Relaxed structures from a DFT study of these cases:
- the reaction Hf* + PMe3(g) → Hf(PMe3)* at a top Hf atom (originally bonded to 6 F) on HfF4(100)
- the reaction Hf(PMe3)* + 4 F* → Hf vacancy + HfF4(PMe3)(g) at a top Hf atom (originally bonded to 6 F) on HfF4(100)
- the reaction Hf* + 4 F* → Hf vacancy + HfF4(g) at a top Hf atom (originally bonded to 6 F) on HfF4(100)
- the reaction Hf* + 4 F* + PMe3(g) → Hf vacancy + HfF4(PMe3)(g) at a top Hf atom (originally bonded to 6 F) on HfF4(100)
- the etch reaction HfF4(s) + PMe3(g) → HfF4(PMe3)(g) of bulk HfF4 (C2/c)
- a top Hf atom (originally bonded to 6 F) carrying 1 PMe3 on HfF4(100)

They can include metastable forms and reference structures, such as a clean host or a free molecule. Learned potentials proposed many of the starting structures, and made any amorphous part.

A slab (C3F128H9Hf32P), relaxed in r2SCAN+rVV10 with the first 54 atoms held:
173
Lattice="12.5099 0 0 -3.1301 12.1119 0 0 0 32.5" pbc="T T F"
F 6.862 3.337 6
F -0.847 4.198 6.009
F -0.958 9.393 6
F 3.844 10.254 6.009
F 12.185 1.041 6.611
F 3.534 3.062 6.595
F 4.365 7.097 6.611
F 8.224 9.118 6.595
F 9.27 5.714 6.898
F 1.45 11.769 6.898
F 7.005 0.626 7.086
F -0.815 6.682 7.086
F 9.272 3.13 7.294
F 1.452 9.186 7.294
Hf 7.364 2.529 7.61
Hf 10.753 4.718 7.566
Hf -0.456 8.585 7.61
Hf 2.933 10.774 7.566
F 1.586 2.205 8.095
F 6.276 8.261 8.095
F 4.196 5.037 8.199
F 8.885 11.093 8.199
F 5.468 2.561 8.308
F 10.158 8.617 8.308
F 11.482 2.902 8.389
F 3.661 8.958 8.389
Hf -0.117 1.059 8.47
Hf 3.429 3.119 8.461
Hf 4.573 7.115 8.47
Hf 8.118 9.175 8.461
F 7.421 4.031 8.985
F -0.319 5.206 9.028
F -0.399 10.087 8.985
F 4.371 11.262 9.028
F 1.973 4.347 9.243
F 6.662 10.404 9.243
F 10.512 0.708 9.254
F 3.602 1.217 9.28
F 8.157 1.512 9.276
F 6.129 6.044 9.302
F 2.691 6.764 9.254
F 8.292 7.274 9.28
F 0.337 7.568 9.277
F -1.691 12.1 9.302
F 9.638 5.04 9.384
F 1.818 11.096 9.384
F 0.243 1.979 10.409
F 4.248 3.604 10.396
Hf 7.881 5.522 10.368
Hf 1.084 5.927 10.354
F 4.932 8.034 10.41
F 8.938 9.661 10.396
Hf 0.06 11.578 10.368
Hf 5.774 11.983 10.354
F 7.152 0.32 11.407
F 0.611 4.203 11.45
F 6.287 4.602 11.419
F 2.781 5.402 11.414
F -0.667 6.356 11.413
F -1.534 10.652 11.41
F 7.469 11.458 11.414
F 4.667 0.4 11.495
F 2.287 0.917 11.521
F 9.428 1.509 11.528
F 8.662 3.91 11.461
F 9.347 6.442 11.515
F 6.977 6.979 11.523
F 1.622 7.569 11.509
F 0.842 9.976 11.465
F 5.299 10.261 11.453
F 0.004 0.39 12.347
Hf 0.914 2.273 12.335
Hf 4.383 4.428 12.314
Hf 5.604 8.326 12.334
Hf 9.078 10.483 12.307
F 2.784 3.079 12.355
F 4.69 6.449 12.35
F 7.472 9.141 12.368
F 5.168 2.576 12.749
F 11.419 2.573 12.709
F 3.605 8.633 12.703
F 9.853 8.627 12.734
Hf 5.958 0.71 13.104
F 7.551 2.072 13.126
Hf 9.428 2.878 13.129
F 10.341 4.754 13.076
Hf 10.654 6.77 13.118
F -0.268 8.123 13.069
Hf 1.612 8.918 13.122
F 2.509 10.812 13.073
F 0.889 3.618 13.927
F 5.686 4.778 13.94
F 5.588 9.666 13.934
F -2.118 10.813 13.92
F 4.489 11.831 13.9
F 4.007 0.513 13.969
F 9.752 0.991 14.026
F 1.613 1.221 14.031
F 8.089 4.215 14.003
F 3.171 4.892 13.966
F -0.223 5.79 13.958
F 8.729 6.591 14.026
F 1.91 7.035 14.015
F 6.29 7.272 14.049
F 0.261 10.219 14.028
F 7.872 10.975 13.968
F 6.063 1.392 15.046
F -1.707 7.535 15.038
F 2.367 9.259 15.031
F 10.17 3.208 15.059
Hf 1.439 5.264 15.087
Hf 7.149 5.694 15.107
Hf 6.119 11.334 15.051
Hf -0.658 11.736 15.081
F 2.282 3.625 16.045
F 7.032 9.735 16.017
F 8.311 0.787 16.117
F 6.759 3.866 16.144
F -2.45 12.096 16.128
F -0.177 4.425 16.162
F 8.885 5.203 16.23
F 0.522 6.829 16.179
F -1.08 9.995 16.217
F 4.545 10.498 16.154
F 1.115 11.269 16.176
F 5.434 5.954 16.279
F 2.831 1.141 16.419
F 2.824 6.021 16.386
F 7.533 7.235 16.415
F 10.574 0.011 16.464
Hf 6.873 1.99 16.967
Hf 10.455 4.119 16.986
Hf -0.917 8.069 16.977
F 3.667 8.331 17.044
Hf 2.662 10.145 16.969
F 4.868 2.405 17.078
F 9.572 8.459 17.077
F 11.503 2.29 17.17
F 8.792 2.882 17.276
F 10.888 6.131 17.332
F 0.969 8.98 17.267
F 6.218 0.056 17.37
Hf 12.03 0.447 17.82
Hf 7.638 8.825 17.825
Hf 2.891 2.672 17.853
Hf 4.195 6.523 17.903
F 3.959 4.476 18.083
F 8.948 10.569 18.112
F 5.848 7.741 18.165
F 1.286 1.213 18.363
F 1.495 3.777 18.549
F 6.502 10.191 18.554
F 6.832 2.226 18.84
F -0.975 8.245 18.846
F 2.801 10.053 18.842
F 10.501 4.067 18.863
F 2.735 6.888 19.054
F 8.222 7.974 19.421
F 11.173 0.697 19.47
F 3.637 1.997 19.459
H 6.889 4.185 20.005
H 7.627 5.81 20.04
P 5.237 5.909 20.348
C 6.88 5.159 20.495
H 4.165 3.809 20.836
H 6.052 8.113 20.89
H 3.105 5.185 21.192
C 4.126 4.811 21.265
C 5.31 7.44 21.32
H 4.336 7.93 21.3
H 7.132 5.024 21.549
H 4.426 4.761 22.313
H 5.584 7.22 22.354

A slab (C3F128H9Hf32P), relaxed in r2SCAN+rVV10 with the first 54 atoms held:
173
Lattice="12.5099 0 0 -3.1301 12.1119 0 0 0 32.5" pbc="T T F"
F 6.862 3.337 6
F -0.847 4.198 6.009
F -0.958 9.393 6
F 3.844 10.254 6.009
F 12.185 1.041 6.611
F 3.534 3.062 6.595
F 4.365 7.097 6.611
F 8.224 9.118 6.595
F 9.27 5.714 6.898
F 1.45 11.769 6.898
F 7.005 0.626 7.086
F -0.815 6.682 7.086
F 9.272 3.13 7.294
F 1.452 9.186 7.294
Hf 7.364 2.529 7.61
Hf 10.753 4.718 7.566
Hf -0.456 8.585 7.61
Hf 2.933 10.774 7.566
F 1.586 2.205 8.095
F 6.276 8.261 8.095
F 4.196 5.037 8.199
F 8.885 11.093 8.199
F 5.468 2.561 8.308
F 10.158 8.617 8.308
F 11.482 2.902 8.389
F 3.661 8.958 8.389
Hf -0.117 1.059 8.47
Hf 3.429 3.119 8.461
Hf 4.573 7.115 8.47
Hf 8.118 9.175 8.461
F 7.421 4.031 8.985
F -0.319 5.206 9.028
F -0.399 10.087 8.985
F 4.371 11.262 9.028
F 1.973 4.347 9.243
F 6.662 10.404 9.243
F 10.512 0.708 9.254
F 3.602 1.217 9.28
F 8.157 1.512 9.276
F 6.129 6.044 9.302
F 2.691 6.764 9.254
F 8.292 7.274 9.28
F 0.337 7.568 9.277
F -1.691 12.1 9.302
F 9.638 5.04 9.384
F 1.818 11.096 9.384
F 0.243 1.979 10.409
F 4.248 3.604 10.396
Hf 7.881 5.522 10.368
Hf 1.084 5.927 10.354
F 4.932 8.034 10.41
F 8.938 9.661 10.396
Hf 0.06 11.578 10.368
Hf 5.774 11.983 10.354
F 7.163 0.297 11.439
F 6.283 4.603 11.395
F 2.782 5.407 11.416
F -0.668 6.359 11.404
F -1.539 10.659 11.415
F 7.472 11.463 11.411
F 4.666 0.394 11.505
F 2.29 0.924 11.516
F 9.434 1.513 11.521
F 8.659 3.917 11.477
F 0.609 4.204 11.451
F 9.356 6.442 11.507
F 6.979 6.987 11.505
F 1.616 7.569 11.518
F 0.833 9.971 11.468
F 5.303 10.26 11.45
Hf 0.918 2.273 12.334
Hf 4.39 4.432 12.31
Hf 5.605 8.331 12.331
Hf 9.07 10.485 12.314
F 0.007 0.39 12.352
F 2.784 3.088 12.353
F 4.693 6.455 12.361
F 7.468 9.152 12.363
F 5.161 2.571 12.727
F 11.424 2.559 12.721
F 3.601 8.637 12.705
F 9.853 8.625 12.738
Hf 5.946 0.717 13.125
F 7.549 2.056 13.112
Hf 9.432 2.862 13.135
F 10.348 4.746 13.083
Hf 10.662 6.763 13.105
F -0.268 8.123 13.077
Hf 1.61 8.923 13.13
F 2.495 10.808 13.071
F 0.906 3.617 13.929
F 5.742 4.765 13.881
F -0.201 5.792 13.936
F 5.562 9.683 13.935
F -2.13 10.814 13.927
F 4.016 0.503 14.001
F 9.695 0.96 14.031
F 1.627 1.22 14.026
F 8.108 4.172 14.035
F 3.192 4.893 13.978
F 8.738 6.579 13.993
F 1.923 7.043 14.024
F 6.364 7.303 13.997
F 0.253 10.214 14.045
F 7.846 10.978 13.975
F 4.403 11.824 14.016
F 6.032 1.512 15.047
F -1.719 7.506 15.04
F 10.202 3.165 15.053
Hf 1.445 5.266 15.083
Hf 7.182 5.703 15.083
F 2.373 9.26 15.061
Hf 6.089 11.318 15.093
Hf -0.68 11.736 15.096
F 5.315 6.113 15.949
F 7.031 9.711 16.011
F 0.668 0.017 16.118
F 2.289 3.649 16.07
F -0.178 4.423 16.135
F 8.272 0.767 16.172
F 6.715 3.968 16.19
F 8.95 5.216 16.169
F 0.516 6.836 16.177
F -1.142 9.977 16.21
F 4.54 10.408 16.242
F 1.054 11.236 16.203
F 2.845 1.16 16.428
F 2.819 6.043 16.399
F 7.495 7.174 16.464
F 7.431 12.102 16.475
Hf 6.837 2.041 16.983
Hf 10.463 4.098 16.979
Hf -0.952 8.052 16.973
Hf 2.62 10.149 16.994
F 9.537 8.388 17.1
F 11.506 2.259 17.167
F 4.835 2.535 17.196
F 8.759 2.915 17.23
F 6.146 0.078 17.279
F 3.426 8.257 17.307
F 0.907 8.989 17.296
F 10.916 6.105 17.357
Hf 12.016 0.415 17.842
Hf 4.39 6.415 17.753
Hf 2.796 2.66 17.899
Hf 7.619 8.833 17.851
F 5.732 7.979 18.022
F 9.019 10.541 18.09
F 3.596 4.573 18.245
F 1.31 1.085 18.389
F 1.243 3.621 18.496
F 5.91 5.523 18.492
F 6.597 10.309 18.556
F 6.889 2.079 18.855
F 10.512 4.023 18.853
F -0.982 8.206 18.853
F 2.655 10.183 18.889
F 11.195 0.684 19.504
F 3.525 2.088 19.546
F 8.1 7.982 19.466
H 1.554 8.255 19.935
H 1.182 6.524 20.078
P 3.548 6.944 20.275
C 1.79 7.339 20.475
H 4.312 9.218 20.455
H 3.219 4.667 20.987
H 5.544 8.066 21.001
C 4.479 8.305 21.025
H 4.889 5.189 21.235
C 3.846 5.494 21.323
H 1.55 7.475 21.531
H 4.164 8.458 22.059
H 3.616 5.721 22.365

A slab (C3F128H9Hf32P), relaxed in r2SCAN+rVV10 with the first 54 atoms held:
173
Lattice="12.5099 0 0 -3.1301 12.1119 0 0 0 32.5" pbc="T T F"
F 6.862 3.337 6
F -0.847 4.198 6.009
F -0.958 9.393 6
F 3.844 10.254 6.009
F 12.185 1.041 6.611
F 3.534 3.062 6.595
F 4.365 7.097 6.611
F 8.224 9.118 6.595
F 9.27 5.714 6.898
F 1.45 11.769 6.898
F 7.005 0.626 7.086
F -0.815 6.682 7.086
F 9.272 3.13 7.294
F 1.452 9.186 7.294
Hf 7.364 2.529 7.61
Hf 10.753 4.718 7.566
Hf -0.456 8.585 7.61
Hf 2.933 10.774 7.566
F 1.586 2.205 8.095
F 6.276 8.261 8.095
F 4.196 5.037 8.199
F 8.885 11.093 8.199
F 5.468 2.561 8.308
F 10.158 8.617 8.308
F 11.482 2.902 8.389
F 3.661 8.958 8.389
Hf -0.117 1.059 8.47
Hf 3.429 3.119 8.461
Hf 4.573 7.115 8.47
Hf 8.118 9.175 8.461
F 7.421 4.031 8.985
F -0.319 5.206 9.028
F -0.399 10.087 8.985
F 4.371 11.262 9.028
F 1.973 4.347 9.243
F 6.662 10.404 9.243
F 10.512 0.708 9.254
F 3.602 1.217 9.28
F 8.157 1.512 9.276
F 6.129 6.044 9.302
F 2.691 6.764 9.254
F 8.292 7.274 9.28
F 0.337 7.568 9.277
F -1.691 12.1 9.302
F 9.638 5.04 9.384
F 1.818 11.096 9.384
F 0.243 1.979 10.409
F 4.248 3.604 10.396
Hf 7.881 5.522 10.368
Hf 1.084 5.927 10.354
F 4.932 8.034 10.41
F 8.938 9.661 10.396
Hf 0.06 11.578 10.368
Hf 5.774 11.983 10.354
F 7.163 0.296 11.439
F 6.283 4.603 11.395
F 2.782 5.407 11.417
F -0.668 6.361 11.404
F -1.538 10.659 11.415
F 7.472 11.464 11.411
F 4.665 0.393 11.506
F 2.29 0.924 11.517
F 9.435 1.513 11.521
F 8.659 3.917 11.478
F 0.608 4.205 11.452
F 9.356 6.442 11.507
F 6.98 6.987 11.505
F 1.616 7.569 11.519
F 0.834 9.97 11.468
F 5.304 10.26 11.45
Hf 0.918 2.273 12.334
Hf 4.391 4.432 12.309
Hf 5.605 8.331 12.331
Hf 9.07 10.485 12.315
F 0.007 0.39 12.352
F 2.784 3.088 12.353
F 4.694 6.455 12.361
F 7.469 9.152 12.365
F 5.16 2.572 12.728
F 11.425 2.56 12.722
F 3.601 8.636 12.706
F 9.853 8.625 12.739
Hf 5.946 0.718 13.126
F 7.549 2.056 13.11
Hf 9.432 2.861 13.135
F 10.347 4.746 13.086
Hf 10.662 6.763 13.105
F -0.268 8.124 13.081
Hf 1.61 8.924 13.129
F 2.496 10.809 13.07
F 0.907 3.616 13.929
F 5.743 4.765 13.881
F -0.199 5.791 13.933
F 5.561 9.685 13.935
F -2.131 10.814 13.927
F 4.019 0.504 14.005
F 9.693 0.96 14.032
F 1.628 1.22 14.025
F 8.109 4.169 14.039
F 3.193 4.893 13.978
F 8.736 6.578 13.991
F 1.925 7.044 14.025
F 6.363 7.305 13.998
F 0.254 10.218 14.042
F 7.846 10.979 13.976
F 4.4 11.825 14.022
F 6.034 1.517 15.047
F -1.72 7.499 15.04
F 10.204 3.163 15.054
Hf 1.446 5.267 15.082
Hf 7.183 5.703 15.082
F 2.372 9.261 15.061
Hf 6.089 11.317 15.094
Hf -0.68 11.736 15.096
F 5.315 6.116 15.947
F 7.03 9.709 16.011
F 0.67 0.016 16.119
F 2.291 3.651 16.07
F -0.178 4.423 16.135
F 8.273 0.766 16.176
F 6.714 3.971 16.193
F 8.953 5.218 16.168
F 0.515 6.835 16.175
F -1.142 9.974 16.205
F 4.54 10.408 16.245
F 1.05 11.235 16.206
F 2.845 1.161 16.428
F 2.819 6.045 16.399
F 7.494 7.173 16.465
F 7.432 12.1 16.476
Hf 6.838 2.042 16.983
Hf 10.464 4.098 16.979
Hf -0.952 8.051 16.972
Hf 2.619 10.149 16.994
F 9.537 8.388 17.096
F 11.506 2.258 17.17
F 4.835 2.537 17.2
F 8.758 2.917 17.229
F 6.144 0.078 17.276
F 3.429 8.259 17.311
F 0.907 8.986 17.295
F 10.918 6.104 17.361
Hf 12.017 0.414 17.843
Hf 4.391 6.416 17.752
Hf 2.795 2.662 17.899
Hf 7.621 8.833 17.85
F 5.735 7.977 18.029
F 9.022 10.54 18.089
F 3.592 4.576 18.248
F 1.31 1.085 18.391
F 1.24 3.621 18.492
F 5.91 5.519 18.487
F 6.601 10.309 18.556
F 6.892 2.072 18.855
F 10.51 4.022 18.852
F -0.985 8.211 18.852
F 2.645 10.184 18.889
F 11.201 0.682 19.508
F 3.519 2.096 19.549
F 8.11 7.983 19.464
H 1.515 8.196 19.916
H 1.19 6.455 20.057
P 3.542 6.941 20.273
C 1.772 7.287 20.458
H 4.235 9.238 20.454
H 3.287 4.655 20.993
H 5.5 8.123 21.003
C 4.429 8.33 21.025
H 4.932 5.242 21.256
C 3.877 5.507 21.331
H 1.518 7.417 21.512
H 4.107 8.473 22.058
H 3.628 5.732 22.37
